Relaxed structures: amorphous SiO2/HfO2 with an oxide layer of 50% Tc and 50% Ti

Each slab has the added oxide between SiO2 below and HfO2 above. Learned potentials melted, quenched and relaxed it. DFT then relaxed only its middle, for up to 12 steps.

A slab (Hf24O118Si24Tc4Ti4), relaxed in r2SCAN:
174
Lattice="10.5 0 0 0 10.5 0 0 0 31" pbc="T T F"
O 10.41 6.859 5.442
O 7.79 6.24 5.451
O 4.939 6.402 5.503
O 6.233 4.165 5.676
O 9.533 4.225 5.782
O 2.525 7.428 5.826
O 0.733 9.463 5.813
O 2.498 0.951 5.992
Si 6.339 5.727 6.007
Si 9.263 5.832 6.034
O 10.414 1.648 6.098
O 7.831 2.153 6.073
O 5.089 1.95 6.235
Si 0.988 7.881 6.162
Si 1.001 0.464 6.439
Si 6.422 2.822 6.544
Si 9.294 2.764 6.507
Si 3.802 6.824 6.618
Si 3.625 1.691 6.903
O 2.949 3.075 7.39
O 6.349 5.993 7.613
O 4.55 7.909 7.583
O 3.467 5.588 7.652
O 9.305 6.053 7.658
O 0.857 7.606 7.764
O 0.977 0.293 8.045
O 1.061 4.887 8.001
O 3.947 0.714 8.136
O 9.174 3.035 8.131
O 6.599 3.22 8.131
O 7.126 8.416 8.088
Si 2.572 4.368 8.264
Si 5.906 7.375 8.319
Si 0.24 6.236 8.394
O 9.079 9.995 8.777
O 6.504 0.295 8.881
Si 7.905 3.385 9.108
Si 7.565 9.588 9.107
Si 0.061 10.414 9.289
Si 4.96 0.535 9.416
O 2.736 4.048 9.842
O 7.95 4.794 9.922
O 0.063 6.514 9.944
O 5.651 7.082 9.87
O 0.016 1.226 10.215
O 0.784 9.267 10.166
O 4.43 9.701 10.186
O 7.981 2.264 10.266
O 4.986 1.675 10.629
O 7.42 8.89 10.607
Si 6.44 7.682 11.146
Si 2.278 4.027 11.402
Si 8.016 5.119 11.528
Si 0.249 6.318 11.526
Si 1.16 9.115 11.732
Si 0.355 1.493 11.763
O 1.45 2.684 11.794
O 1.547 5.416 11.771
Si 4.206 9.322 11.757
Si 8.015 2.275 11.883
O 7.175 6.447 11.867
O 9.52 5.416 12.013
O 2.718 8.772 11.975
Si 5.376 1.398 12.231
O 0.369 7.779 12.243
O 5.324 8.233 12.175
O 6.978 1.107 12.295
O 7.545 3.781 12.325
O 0.836 0.067 12.422
O 3.539 4.07 12.395
O 9.489 1.978 12.476
O 4.464 0.137 12.662
O 5.237 2.491 13.408
Ti 4 3.677 14.083
O 9.037 6.767 14.309
O 2.851 2.582 14.851
O 7.832 1.977 14.966
O 3.631 5.375 14.952
O 10.131 9.092 15.212
Tc 9.902 7.46 15.565
O 5.546 0.731 15.727
O 1.054 6.627 15.666
O 5.706 3.584 16.022
Tc 6.567 2.008 16.059
Ti 2.647 5.8 16.315
O 9.37 4.162 16.357
O 2.223 10.401 16.516
Hf 2.285 1.869 16.636
O 6.047 6.393 16.636
O 1.622 4.099 16.663
O 8.907 7.295 16.926
O 3.26 7.335 17.234
Ti 2.272 8.903 17.523
Tc 10.497 4.072 17.574
O 4.003 4.767 17.55
O 7.279 1.787 17.651
O 0.507 2.215 17.743
Tc 5.739 5.131 17.661
O 3.755 2.029 17.799
O 7.225 4.373 17.986
O 0.656 8.38 17.986
O 0.226 5.683 18.146
O 9.567 3.661 19.161
O 2.925 9.11 19.242
O 5.536 5.961 19.363
O 5.529 3.323 19.542
O 2.045 3.505 19.58
Hf 0.105 7.365 19.629
O 8.862 8.674 19.644
O 5.575 0.787 19.669
O 2.045 0.951 19.708
O 9.103 1.087 19.743
O 8.869 6.244 19.746
O 5.833 8.403 19.743
Hf 7.189 2.007 19.765
Hf 3.797 2.181 19.811
O 2.121 6.472 19.804
Hf 3.932 7.428 19.899
Hf 0.416 2.139 19.967
Ti 7.453 7.596 20.275
O 0.5 8.885 20.958
O 7.474 3.58 21.088
Hf 5.586 4.663 21.119
Hf 2.079 4.841 21.094
Hf 9.129 4.789 21.128
Hf 2.204 10.012 21.104
Hf 9.159 10.075 21.114
Hf 5.606 9.949 21.17
O 0.298 3.596 21.404
O 3.825 3.634 21.355
O 3.874 8.762 21.445
O 7.321 0.838 21.536
O 0.285 6.134 21.524
O 4.009 6.122 21.515
O 0.367 0.826 21.617
O 3.877 0.846 21.558
O 7.233 6.138 21.582
O 7.427 8.825 21.627
O 2.112 4.965 23.238
O 5.61 4.963 23.238
O 9.111 4.964 23.239
O 2.109 10.214 23.239
O 5.612 10.214 23.241
O 9.111 10.214 23.241
O 2.112 2.239 23.434
O 5.614 2.238 23.434
O 9.111 2.238 23.439
O 2.115 7.489 23.431
O 5.611 7.489 23.435
O 9.112 7.487 23.438
Hf 0.362 1.124 23.726
Hf 3.862 1.126 23.723
Hf 7.361 1.125 23.728
Hf 0.363 6.375 23.722
Hf 3.862 6.375 23.723
Hf 7.36 6.375 23.723
Hf 2.113 3.711 24.821
Hf 5.612 3.71 24.822
Hf 9.112 3.71 24.823
Hf 2.113 8.959 24.821
Hf 5.611 8.96 24.824
Hf 9.113 8.96 24.824
O 0.362 2.562 25.248
O 3.863 2.563 25.248
O 0.362 5.001 25.192
O 3.862 5.003 25.195
O 7.358 5.002 25.194
O 0.365 7.81 25.247
O 7.36 7.813 25.248
O 0.362 10.25 25.196
O 3.858 10.253 25.193
O 7.361 10.252 25.199
O 7.361 2.562 25.253
O 3.863 7.812 25.25

A slab (Hf24O118Si24Tc4Ti4), relaxed in r2SCAN:
174
Lattice="10.5 0 0 0 10.5 0 0 0 31" pbc="T T F"
O 7.074 5.351 5.45
O 8.519 3.264 5.521
O 4.987 6.878 5.61
O 9.658 9.838 5.641
O 0.181 1.954 5.789
O 0.359 4.674 5.801
O 10.15 7.222 5.812
O 5.812 2.971 5.888
O 3.707 4.437 5.924
O 2.232 6.563 5.88
O 7.643 7.976 5.89
Si 7.146 3.866 6.118
Si 6.57 6.749 6.1
Si 9.993 3.36 6.212
Si 3.713 6.039 6.272
Si 9.18 8.419 6.317
Si 0.029 0.477 6.441
Si 0.732 6.16 6.381
O 3.584 1.677 6.533
Si 4.358 3.107 6.622
O 1.559 10.446 6.649
Si 2.772 0.63 7.491
O 7.267 3.893 7.743
O 6.54 6.491 7.688
O 9.819 3.483 7.823
O 9.779 0.637 7.885
O 3.912 6.239 7.876
O 9.44 8.628 7.936
O 0.684 6.24 8.011
O 3.672 9.899 8.093
O 4.418 3.445 8.192
O 2.139 1.494 8.719
Si 8.556 4.02 8.698
Si 5.299 6.483 8.7
O 8.817 5.601 9.021
Si 9.726 9.904 8.961
O 5.23 7.986 9.327
Si 10.309 6.2 9.364
Si 4.199 9.23 9.467
Si 4.444 3.839 9.758
O 5.342 5.234 9.785
O 0.551 10.217 9.885
O 8.435 3.136 10.04
O 8.454 9.982 9.968
Si 1.382 1.128 10.099
O 10.158 7.585 10.234
O 2.882 8.663 10.217
O 0.69 5.268 10.341
O 4.875 10.423 10.324
O 2.961 4.091 10.36
O 0.385 2.294 10.587
O 4.909 2.507 10.607
O 2.602 1.022 11.156
Si 4.234 1.142 11.191
Si 9.426 2.625 11.227
Si 2.04 5.073 11.234
O 2.961 6.394 11.475
Si 8.453 10.217 11.572
Si 2.759 7.978 11.67
O 8.907 1.236 11.878
Si 10.293 7.796 11.86
O 1.294 8.211 12.292
O 9.406 9.08 12.289
O 9.48 3.767 12.354
O 7.099 9.939 12.386
O 9.859 6.431 12.594
O 3.861 8.681 12.624
O 1.401 4.678 12.678
O 4.512 0.791 12.768
O 4.063 3.607 12.957
Si 10.331 4.936 13.09
Si 4.241 9.926 13.582
O 6.541 2.928 14.018
Ti 7.243 9.291 14.124
Tc 4.955 3.389 14.378
O 5.5 9.549 14.524
O 10.076 4.888 14.67
O 7.694 7.658 14.659
O 3.031 9.986 14.742
O 4.958 4.977 15.22
O 3.781 7.468 15.184
O 4.217 2.231 15.37
O 8.147 9.82 15.661
O 2.028 5.004 16.137
Tc 3.249 8.796 16.146
O 9.68 7.084 16.413
Ti 3.68 5.548 16.527
Tc 8.271 8.123 16.517
O 10.479 2.865 16.601
Hf 10.467 5.057 16.579
O 1.656 8.674 16.862
O 6.93 7.313 17.076
O 4.336 9.574 17.187
O 3.456 7.214 17.51
O 0.85 0.547 17.63
Tc 10.274 1.792 17.935
O 8.93 4.694 17.89
O 4.386 4.771 17.935
O 8.632 9.032 18.015
O 8.648 1.25 18.057
O 1.019 5.828 18.268
Ti 1.894 7.405 18.528
O 0.215 2.857 19.306
O 0.475 8.229 19.549
O 6.434 3.589 19.647
Hf 8.11 4.839 19.678
O 6.501 6.119 19.729
O 2.936 8.777 19.722
O 6.387 8.88 19.708
O 6.388 0.845 19.751
O 2.97 3.624 19.85
O 2.875 6.22 19.835
Hf 8.058 10.11 19.776
O 2.904 0.686 19.943
Hf 4.775 4.74 19.924
O 10.153 0.354 19.953
Hf 4.721 10.055 20.146
Hf 1.331 4.799 20.168
O 9.945 5.628 20.21
Ti 1.371 9.912 20.384
O 8.482 3.257 21.01
O 8.466 8.585 21.054
Hf 6.544 2.244 21.216
Hf 6.56 7.441 21.235
Hf 10.049 1.982 21.327
Hf 2.997 2.212 21.313
Hf 10.039 7.311 21.304
Hf 3.084 7.479 21.416
O 4.787 3.306 21.493
O 1.139 3.312 21.586
O 4.76 8.646 21.583
O 4.774 0.812 21.749
O 8.216 0.801 21.677
O 4.744 6.093 21.68
O 1.285 0.789 21.811
O 1.353 6.102 21.798
O 8.167 6.166 21.783
O 1.327 8.718 21.774
O 3.012 1.976 23.429
O 6.517 1.973 23.429
O 10.015 1.976 23.432
O 3.012 7.227 23.431
O 6.517 7.223 23.426
O 10.018 7.224 23.426
O 3.016 4.697 23.626
O 6.516 4.696 23.619
O 10.016 4.696 23.628
O 3.015 9.949 23.628
O 6.516 9.945 23.622
O 10.015 9.947 23.623
Hf 1.264 0.563 23.915
Hf 4.766 0.561 23.912
Hf 8.266 0.563 23.913
Hf 1.266 5.813 23.915
Hf 4.766 5.811 23.91
Hf 8.266 5.811 23.909
Hf 3.015 3.225 25.015
Hf 6.515 3.225 25.012
Hf 10.015 3.225 25.019
Hf 3.014 8.475 25.016
Hf 6.516 8.473 25.012
Hf 10.015 8.474 25.012
O 1.265 1.93 25.39
O 4.765 1.929 25.384
O 8.266 1.93 25.389
O 1.266 4.373 25.442
O 4.766 4.37 25.437
O 8.262 4.373 25.439
O 1.263 7.18 25.389
O 4.767 7.178 25.385
O 8.267 7.179 25.382
O 1.262 9.623 25.44
O 4.766 9.62 25.439
O 8.264 9.621 25.439

A slab (Hf24O118Si24Tc4Ti4), relaxed in r2SCAN:
174
Lattice="10.5 0 0 0 10.5 0 0 0 31" pbc="T T F"
O 1.726 0.815 5.454
O 8.563 4.352 5.508
O 8.873 7.211 5.587
O 9.904 9.843 5.575
O 4.494 1.259 5.653
O 7.326 1.817 5.778
O 9.898 2.016 5.812
O 2.766 3.223 5.835
Si 0.227 0.651 6.116
Si 2.967 1.622 6.146
O 5.592 3.574 6.059
O 6.58 5.995 6.116
Si 8.563 2.838 6.193
Si 8.208 5.837 6.163
Si 5.797 2.002 6.321
O 1.761 5.754 6.34
Si 9.53 8.482 6.403
Si 2.728 4.519 6.789
Si 5.654 4.928 6.924
O 4.114 5.325 7.05
O 0.451 7.987 6.957
Si 1.43 6.865 7.491
O 8.553 8.902 7.616
O 0.432 0.506 7.732
O 2.876 1.287 7.74
O 8.64 5.703 7.734
O 8.455 3.114 7.807
O 5.712 1.647 7.891
O 2.737 7.598 8.121
O 2.188 3.916 8.204
O 6.353 4.644 8.371
Si 7.969 4.474 8.581
Si 1.719 0.686 8.715
O 0.811 6.047 8.743
O 6.681 10.021 9.034
Si 8.082 9.222 9.113
Si 5.96 0.937 9.298
Si 1.651 4.831 9.409
O 2.185 9.789 9.364
Si 2.799 8.328 9.568
O 7.901 7.832 9.938
O 1.385 1.603 10.009
O 9.11 10.145 9.987
O 8.36 4.498 10.123
O 4.337 8.277 10.096
O 4.611 0.677 10.173
O 6.876 1.915 10.208
O 2.941 5.318 10.291
O 0.613 4.158 10.411
O 1.945 7.622 10.792
Si 2.612 6.32 11.544
Si 1.368 1.397 11.631
Si 7.756 7.729 11.557
Si 9.253 10.284 11.612
Si 8.241 4.674 11.728
Si 4.71 8.205 11.689
Si 4.346 0.603 11.786
Si 7.011 1.94 11.828
O 0.276 0.226 11.961
Si 0.627 4.231 12.027
O 7.816 6.197 12.032
O 6.276 8.19 11.963
O 2.887 1.168 12.125
O 8.236 0.929 12.193
O 8.819 8.806 12.2
O 7.273 3.481 12.272
O 3.935 6.893 12.295
O 4.24 9.594 12.358
O 5.597 1.413 12.467
O 1.002 2.735 12.471
O 9.637 4.52 12.512
O 1.621 5.45 12.501
O 0.936 0.95 14.801
O 8.268 5.458 14.963
O 6.912 7.815 15.295
O 7.276 2.879 15.515
O 7.871 10.404 15.739
O 9.559 8.195 15.783
O 2.842 2.506 15.926
Tc 1.783 1.14 16.224
O 9.667 3.655 16.221
Tc 7.963 4.365 16.176
Tc 8.017 8.699 16.194
O 2.614 10.079 16.312
Ti 6.793 1.298 16.719
O 6.488 5.179 16.874
O 5.459 0.036 16.955
O 5.532 2.608 17.274
O 0.53 1.592 17.377
O 4.833 8.012 17.48
Ti 3.9 2.894 17.676
Ti 4.111 9.685 17.733
O 3.69 4.714 17.765
O 7.756 8.355 17.896
Ti 10.202 3.404 18.034
O 8.526 4.543 18.046
O 3.02 1.224 18.07
O 7.838 1.334 18.066
Hf 5.081 6.183 18.075
O 2.481 8.277 18.15
O 0.98 4.478 18.316
O 10.377 8.214 18.696
Tc 1.383 8.169 19.422
O 6.401 6.225 19.634
O 4.062 9.997 19.561
O 3.952 2.949 19.675
O 9.324 2.914 19.723
O 3.861 6.298 19.713
O 1.36 10.008 19.845
O 1.26 6.408 19.871
O 9.133 10.007 19.89
O 1.501 2.775 20.016
O 6.706 2.958 19.961
Hf 2.623 4.657 20.025
O 8.933 6.459 20
O 6.662 9.95 19.963
Hf 2.739 1.143 20.14
Hf 7.912 4.656 20.122
Hf 7.99 8.31 20.127
Hf 7.873 1.168 20.163
Hf 0.07 2.906 21.419
Hf 5.299 2.945 21.395
Hf 5.14 6.455 21.383
Hf 5.217 9.821 21.367
Hf 10.445 10.023 21.446
Hf 10.343 6.393 21.462
O 1.255 8.197 21.471
O 4.146 1.16 21.561
O 4.051 4.624 21.571
O 9.329 4.588 21.627
O 4.167 8.17 21.639
O 9.339 1.266 21.663
O 6.687 8.063 21.735
O 9.325 8.247 21.715
O 1.371 4.723 21.759
O 6.632 4.73 21.823
O 1.402 1.093 21.861
O 6.652 1.212 21.859
O 0.278 2.921 23.496
O 5.528 2.921 23.502
O 0.276 6.422 23.497
O 5.526 6.423 23.502
O 0.276 9.921 23.497
O 5.525 9.922 23.503
O 2.807 2.922 23.696
O 8.055 2.923 23.699
O 2.805 6.421 23.696
O 8.053 6.425 23.7
O 2.804 9.922 23.697
O 8.053 9.923 23.7
Hf 1.693 1.172 23.98
Hf 6.942 1.173 23.988
Hf 1.694 4.67 23.981
Hf 6.943 4.673 23.986
Hf 1.692 8.171 23.981
Hf 6.94 8.173 23.989
Hf 4.279 2.921 25.086
Hf 9.531 2.922 25.084
Hf 4.276 6.42 25.086
Hf 9.529 6.422 25.084
Hf 4.276 9.921 25.087
Hf 9.529 9.922 25.084
O 0.324 1.173 25.452
O 3.131 1.173 25.509
O 5.573 1.171 25.459
O 8.384 1.173 25.512
O 0.325 4.67 25.451
O 3.132 4.672 25.51
O 5.573 4.671 25.456
O 8.385 4.675 25.512
O 0.324 8.172 25.454
O 3.131 8.172 25.508
O 5.572 8.172 25.461
O 8.384 8.174 25.513

A slab (Hf24O118Si24Tc4Ti4), relaxed in r2SCAN:
174
Lattice="10.5 0 0 0 10.5 0 0 0 31" pbc="T T F"
O 9.453 1.031 5.49
O 2.692 1.472 5.503
O 0.976 9.902 5.482
O 3.265 4.152 5.725
O 4.354 6.725 5.749
O 9.105 8.671 5.689
O 3.424 9.337 5.676
O 8.498 3.562 5.872
Si 9.963 10.041 6.002
O 0.69 3.065 6.121
Si 2.359 10.477 6.098
O 5.934 4.643 6.16
O 8.193 6.123 6.216
Si 9.647 2.476 6.285
Si 2.338 2.895 6.253
Si 4.397 5.188 6.363
Si 4.208 8.184 6.496
Si 7.524 4.675 6.6
Si 8.807 7.499 6.822
O 5.645 8.907 6.774
O 9.979 10.101 7.624
O 2.252 0.192 7.73
O 10.143 7.243 7.685
O 9.347 2.107 7.848
O 2.799 2.696 7.81
O 3.351 7.867 7.849
O 3.961 5.355 7.932
O 7.769 8.031 7.929
O 7.481 0.161 7.976
Si 6.704 9.219 7.959
O 7.533 4.379 8.187
Si 9.003 0.622 8.406
Si 2.952 1.328 8.674
Si 3.072 6.487 8.684
O 1.5 6.109 8.817
O 4.458 0.77 8.938
Si 0.125 6.894 9.155
O 5.903 9.092 9.335
Si 7.442 3.946 9.743
O 9.768 5.785 9.919
O 9.256 0.637 9.966
O 2.181 1.514 10.07
O 0.001 8.218 10.1
Si 5.007 10.203 10.075
O 6.545 2.664 10.177
O 3.565 6.718 10.212
O 8.909 3.484 10.275
O 6.856 5.207 10.559
O 1.03 3.879 10.659
Si 10.043 4.481 10.825
O 3.936 9.262 10.871
O 5.908 0.395 11.192
Si 1.66 2.5 11.252
Si 4.194 7.713 11.309
Si 9.467 0.92 11.541
Si 6.557 1.811 11.587
O 5.703 7.253 11.635
Si 10.175 8.459 11.68
O 0.339 1.743 11.896
Si 6.173 5.72 11.937
O 8.087 1.565 12.124
O 2.954 2.876 12.148
O 9.677 9.917 12.117
O 4.848 4.869 12.331
O 9.168 7.397 12.324
O 1.172 8.257 12.302
O 9.762 4.841 12.369
O 5.587 2.471 12.693
O 3.502 7.554 12.807
Si 4.292 3.448 12.96
O 7.324 5.703 13.085
Si 8.921 6.004 13.133
Tc 2.264 8.522 13.748
O 2.351 10.172 13.768
O 3.869 3.609 14.482
O 9.523 6.08 14.618
O 1.073 7.873 14.872
O 6.471 10.4 14.979
O 3.598 8.253 15.268
O 1.443 4.89 15.661
Ti 0.397 6.241 15.818
O 2.619 1.434 16.035
Hf 2.829 3.369 16.206
O 7.745 8.319 16.169
Tc 7.171 9.88 16.415
O 7.282 5.305 16.731
O 8.53 0.415 16.904
Tc 3.404 8.082 17.012
O 1.936 7.189 17.154
O 9.124 3.49 17.274
O 6.582 2.272 17.403
O 9.857 6.164 17.355
O 4.718 7.158 17.545
O 4.138 3.468 17.597
O 3.288 9.672 17.613
Ti 1.915 1.026 17.67
O 5.986 9.863 17.676
O 1.374 2.84 17.799
O 0.658 10.33 17.787
Tc 8.473 5.049 17.864
Ti 8.15 1.949 18.08
Hf 5.44 3.05 19.01
O 7.676 3.693 19.179
O 7.75 6.016 19.208
O 4.617 1.232 19.485
O 9.799 1.571 19.455
O 10.029 4.822 19.516
O 7.263 1.128 19.572
O 1.943 1.168 19.621
O 5.075 4.986 19.573
O 9.894 8.248 19.63
O 1.857 8.308 19.637
O 4.597 8.414 19.74
O 7.101 8.444 19.72
O 2.095 4.931 19.848
Hf 0.703 3.126 19.852
Hf 0.524 9.971 19.851
Hf 5.783 6.783 19.999
Hf 5.81 10.095 20.009
Hf 0.585 6.597 20.072
O 4.299 3.181 21.017
Hf 8.425 4.728 21.095
Ti 3.425 4.828 21.107
Hf 8.489 8.335 21.138
Hf 3.283 1.359 21.153
Hf 8.494 1.448 21.183
Hf 3.154 8.385 21.19
O 9.56 10.149 21.259
O 9.696 3.16 21.387
O 4.247 6.526 21.373
O 9.56 6.502 21.402
O 4.356 10.147 21.478
O 1.84 2.966 21.558
O 7.152 3.104 21.636
O 7.009 6.547 21.603
O 1.792 10.067 21.579
O 7.062 10.143 21.644
O 1.74 6.755 21.672
O 2.991 1.351 23.265
O 8.242 1.35 23.267
O 2.99 4.845 23.263
O 8.24 4.847 23.268
O 2.989 8.35 23.261
O 8.238 8.348 23.266
O 5.713 1.346 23.455
O 0.463 1.354 23.461
O 0.461 4.849 23.459
O 5.712 4.843 23.46
O 0.461 8.35 23.461
O 5.711 8.344 23.457
Hf 1.58 3.101 23.749
Hf 6.83 3.095 23.748
Hf 1.575 6.599 23.745
Hf 6.826 6.595 23.748
Hf 1.577 10.101 23.747
Hf 6.828 10.096 23.748
Hf 4.245 1.345 24.848
Hf 4.242 4.843 24.849
Hf 4.239 8.344 24.846
Hf 9.493 1.35 24.852
Hf 9.493 4.847 24.852
Hf 9.49 8.348 24.851
O 2.949 3.099 25.224
O 8.199 3.098 25.225
O 2.945 6.6 25.216
O 8.195 6.601 25.223
O 2.947 10.096 25.22
O 8.196 10.099 25.223
O 0.141 3.101 25.278
O 5.392 3.091 25.274
O 0.137 6.597 25.274
O 5.386 6.593 25.272
O 0.138 10.1 25.273
O 5.389 10.095 25.27

A slab (Hf24O118Si24Tc4Ti4), relaxed in r2SCAN:
174
Lattice="10.5 0 0 0 10.5 0 0 0 31" pbc="T T F"
O 9.097 1.572 5.316
O 8.231 4.339 5.404
O 7.171 6.848 5.406
O 8.261 9.441 5.462
O 0.413 10.182 5.705
Si 9.341 0.075 5.967
Si 8.939 3.014 6.108
O 5.529 4.785 6.076
Si 7.1 5.345 6.086
Si 7.196 8.347 6.094
O 5.653 8.899 6.112
O 3.192 10.084 6.057
O 5.599 0.946 6.29
O 2.897 3.779 6.529
O 10.487 3.394 6.619
Si 4.717 10.113 6.677
Si 1.708 10.411 6.689
O 1.726 1.472 7.128
O 7.702 2.66 7.131
Si 4.393 4.19 7.135
Si 1.526 3.075 7.193
Si 6.295 1.896 7.428
O 9.164 0.213 7.585
O 7.541 5.536 7.646
O 7.702 8.119 7.623
O 5.116 2.912 7.831
O 1.435 9.415 7.945
O 4.487 10.1 8.286
O 4.138 5.215 8.368
O 6.744 0.899 8.62
Si 7.386 6.855 8.59
O 1.603 3.578 8.726
Si 8.28 0.438 8.905
O 5.848 6.997 9.089
Si 1.422 9.622 9.564
O 8.999 1.661 9.697
Si 4.954 5.763 9.662
O 8.423 6.854 9.81
O 0.868 0.609 9.947
Si 4.329 10.038 9.866
O 8.082 9.8 10.053
O 2.904 9.338 10.152
O 4.206 1.063 10.339
Si 1.628 3.767 10.307
O 5.913 4.641 10.361
O 0.503 8.56 10.356
Si 10.257 1.577 10.683
O 1.601 5.31 10.739
O 5.521 9.316 10.653
O 3.982 6.347 10.8
O 0.324 3.063 10.895
O 2.973 3.173 10.988
Si 6.999 9.571 11.268
Si 8.399 6.909 11.437
Si 3.558 1.802 11.602
Si 2.693 6.006 11.707
Si 6.638 4.471 11.823
O 7.893 5.463 11.904
Si 0.606 8.046 11.899
O 7.483 8.169 11.937
O 7.077 2.941 12.107
O 9.865 7.05 12.082
O 9.949 1.094 12.2
O 2.017 7.353 12.238
O 6.867 0.311 12.321
O 2.37 0.967 12.332
O 4.734 1.996 12.673
Si 6.334 1.74 12.932
O 5.643 4.976 12.974
O 3.049 5.104 13.013
O 0.558 9.233 12.992
Ti 0.854 0.477 13.177
Si 4.384 5.08 13.939
O 6.463 1.87 14.537
O 8.042 5.058 14.734
O 4.414 6.551 14.677
O 1.21 0.859 14.922
O 4.422 3.959 15.077
O 8.911 7.59 15.316
O 2.744 8.837 15.414
Ti 2.59 0.13 15.848
O 4.081 1.147 15.978
Tc 8.411 6.129 15.973
Ti 3.53 7.338 15.986
Hf 5.409 2.587 16.077
O 7.58 3.093 16.731
O 7.03 6.373 16.918
O 9.753 5.428 16.976
O 2.764 6.186 17.124
O 4.732 8.255 17.206
O 7.959 0.394 17.301
O 2.017 0.096 17.529
O 1.744 3.343 17.721
O 4.468 3.983 17.854
Tc 7.956 1.912 17.977
O 9.803 2.296 17.96
O 5.984 2.051 18.135
Ti 2.861 4.689 18.264
O 9.669 8.566 18.377
Hf 1.309 1.53 18.645
Hf 10.306 4.304 18.55
Tc 4.606 8.73 18.876
O 4.659 10.389 18.902
O 1.282 5.355 19.446
O 0.03 0.248 19.644
O 6.017 8.027 19.595
O 3.157 8.084 19.586
Hf 5.206 3.248 19.726
O 8.812 4.425 19.674
O 7.808 1.9 19.778
Tc 9.509 9.176 19.918
O 7.958 9.998 19.913
O 0.702 2.921 20.125
O 3.365 4.158 20.157
O 2.38 0.965 20.283
O 6.407 4.434 20.545
O 8.39 7.813 20.82
O 0.275 8.109 20.831
O 5.023 1.753 21.019
Hf 1.624 4.402 21.264
O 4.497 9.4 21.534
Hf 0.534 1.143 21.571
Hf 8.139 4.194 21.566
Hf 7.93 0.878 21.729
O 4.653 6.862 21.729
Hf 6.347 7.855 21.671
Hf 3.646 0.684 21.83
O 9.459 2.305 21.807
O 10.026 5.268 21.812
Hf 3.011 7.907 21.812
O 9.623 10.182 21.864
Hf 9.644 7.12 22.208
O 1.923 2.538 22.348
O 1.876 6.254 22.277
O 1.987 9.761 22.338
O 7.104 2.602 22.403
O 7.495 6.203 22.357
O 6.984 9.64 22.394
O 3.238 0.868 23.965
O 8.49 0.876 23.972
O 3.24 4.372 23.966
O 8.49 4.366 23.972
O 3.239 7.87 23.97
O 8.489 7.87 23.971
O 0.711 0.87 24.161
O 5.962 0.872 24.161
O 0.712 4.372 24.163
O 5.962 4.369 24.165
O 0.711 7.871 24.164
O 5.963 7.87 24.165
Hf 1.826 2.621 24.447
Hf 7.079 2.62 24.457
Hf 1.827 6.121 24.453
Hf 7.076 6.119 24.454
Hf 1.827 9.621 24.451
Hf 7.077 9.622 24.452
Hf 4.49 0.869 25.55
Hf 9.742 0.87 25.555
Hf 4.49 4.368 25.553
Hf 9.742 4.369 25.556
Hf 4.491 7.869 25.554
Hf 9.741 7.87 25.555
O 3.196 2.621 25.92
O 8.447 2.623 25.935
O 3.196 6.121 25.928
O 8.447 6.121 25.927
O 3.196 9.624 25.925
O 8.447 9.624 25.925
O 0.39 2.619 25.976
O 5.638 2.618 25.979
O 0.389 6.12 25.979
O 5.638 6.119 25.979
O 0.389 9.62 25.979
O 5.637 9.62 25.976
